Relaxed surfaces of Ba2Sc6Y2In4O3 (I-4m2)

Miller indices refer to the conventional cell with roughly a = 4.6 Å, c = 36.8 Å. A slab's termination, or an adsorbate's site, needn't be the most stable one. Unless it was free, the lattice is the bulk crystal's, which may come from another functional.

A (001) slab (2 Ba, 4 In, 3 O, 6 Sc and 2 Y atoms, net moment 0.7 μB), relaxed in r2SCAN:
17
Lattice="4.6248 0 0 0 4.6248 0 0 0 31.245" pbc="T T F"
Ba 0 0 7.855
In 2.312 2.312 9.087
Y 2.312 0 11.103
Sc 0 2.312 11.125
O 0 0 11.339
Sc 0 0 13.475
In 2.312 2.312 13.474
O 0 0 15.623
Sc 2.312 0 15.62
Sc 0 2.312 15.625
Sc 0 0 17.77
In 2.312 2.312 17.772
O 0 0 19.906
Sc 2.312 0 20.12
Y 0 2.312 20.142
In 2.312 2.312 22.158
Ba 0 0 23.39

A (001) slab with Ba2 beyond the crystal's formula (4 Ba, 4 In, 3 O, 6 Sc and 2 Y atoms, net moment 0.7 μB), relaxed in r2SCAN:
19
Lattice="4.6248 0 0 0 4.6248 0 0 0 36.9072" pbc="T T F"
Ba 0 0 7.919
Ba 2.312 2.312 10.784
In 0 0 11.897
Y 0 2.312 13.944
Sc 2.312 0 13.965
O 2.312 2.312 14.168
In 0 0 16.304
Sc 2.312 2.312 16.308
Sc 2.312 0 18.457
Sc 0 2.312 18.45
O 2.312 2.312 18.454
In 0 0 20.603
Sc 2.312 2.312 20.599
O 2.312 2.312 22.739
Sc 0 2.312 22.942
Y 2.312 0 22.964
In 0 0 25.011
Ba 2.312 2.312 26.123
Ba 0 0 28.989
